Relaxed crystal structures

CaZnAsH (P4/nmm), relaxed in r2SCAN:
{"group": "P4/nmm", "origin": 2, "cell": {"a": 3.978, "c": 8.508}, "sites": [["Ca", "2c", 0.25, 0.25, 0.3577], ["Zn", "2a", 0.75, 0.25, 0], ["As", "2c", 0.25, 0.25, 0.8133], ["H", "2b", 0.75, 0.25, 0.5]]}

CaZnSn2P4 (I-4), relaxed in r2SCAN:
{"group": "I-4", "cell": {"a": 5.98, "c": 11.529}, "sites": [["Ca", "2a", 0, 0, 0], ["Zn", "2c", 0, 0.5, 0.25], ["Sn", "2b", 0, 0, 0.5], ["Sn", "2d", 0, 0.5, 0.75], ["P", "8g", 0.2596, 0.2752, 0.1362]]}

CaZn2AsP (P3m1), relaxed in r2SCAN:
{"group": "P3m1", "cell": {"a": 4.079, "c": 6.904}, "sites": [["Ca", "1a", 0, 0, 0], ["Zn", "1b", "1/3", "2/3", 0.6424], ["Zn", "1c", "2/3", "1/3", 0.3793], ["As", "1b", "1/3", "2/3", 0.2639], ["P", "1c", "2/3", "1/3", 0.7409]]}

CaCdZnP2 (P21/m), relaxed in r2SCAN:
{"group": "P2_1/m", "cell": {"a": 7.201, "b": 4.153, "c": 6.928, "beta": 90.03}, "sites": [["Ca", "2e", 0.2547, 0.25, -0.0054], ["Zn", "2e", 0.5836, 0.25, 0.6332], ["Cd", "2e", 0.916, 0.25, 0.3602], ["P", "2e", 0.5693, 0.25, 0.2642], ["P", "2e", 0.901, 0.25, 0.758]]}

CaZn2AsP (P21/m), relaxed in r2SCAN:
{"group": "P2_1/m", "cell": {"a": 7.067, "b": 4.078, "c": 6.901, "beta": 89.97}, "sites": [["Ca", "2e", 0.2553, 0.25, -0.0027], ["Zn", "2e", 0.5771, 0.25, 0.6299], ["Zn", "2e", 0.9094, 0.25, 0.3661], ["P", "2e", 0.5818, 0.25, 0.2646], ["As", "2e", 0.9156, 0.25, 0.7414]]}

CaMg3Zn2As4 (P-3m1), relaxed in r2SCAN:
{"group": "P-3m1", "cell": {"a": 4.193, "c": 13.72}, "sites": [["Ca", "1a", 0, 0, 0], ["Mg", "1b", 0, 0, 0.5], ["Mg", "2d", "1/3", "2/3", 0.323], ["Zn", "2d", "1/3", "2/3", 0.8081], ["As", "2d", "1/3", "2/3", 0.1314], ["As", "2d", "1/3", "2/3", 0.6134]]}

CaMgZn4As4 (P-3m1), relaxed in r2SCAN:
{"group": "P-3m1", "cell": {"a": 4.099, "c": 13.687}, "sites": [["Ca", "1a", 0, 0, 0], ["Mg", "1b", 0, 0, 0.5], ["Zn", "2d", "1/3", "2/3", 0.3213], ["Zn", "2d", "1/3", "2/3", 0.8076], ["As", "2d", "1/3", "2/3", 0.1332], ["As", "2d", "1/3", "2/3", 0.6169]]}

CaZn2AsP (P2/m), relaxed in r2SCAN:
{"group": "P2/m", "cell": {"a": 7.068, "b": 4.079, "c": 6.902, "beta": 90.12}, "sites": [["Ca", "1a", 0, 0, 0], ["Ca", "1e", 0.5, 0.5, 0], ["Zn", "2m", 0.3392, 0, 0.6279], ["Zn", "2n", 0.8256, 0.5, 0.6372], ["P", "2m", 0.3348, 0, 0.2624], ["As", "2n", 0.8335, 0.5, 0.261]]}

CaZn2AsP (Pnma), relaxed in r2SCAN:
{"group": "Pnma", "cell": {"a": 9.608, "b": 3.983, "c": 10.362}, "sites": [["Ca", "4c", 0.2544, 0.25, 0.3094], ["Zn", "4c", 0.0616, 0.25, 0.5968], ["Zn", "4c", 0.0894, 0.25, 0.0463], ["As", "4c", 0.4763, 0.25, 0.6782], ["P", "4c", 0.3325, 0.25, 0.0229]]}
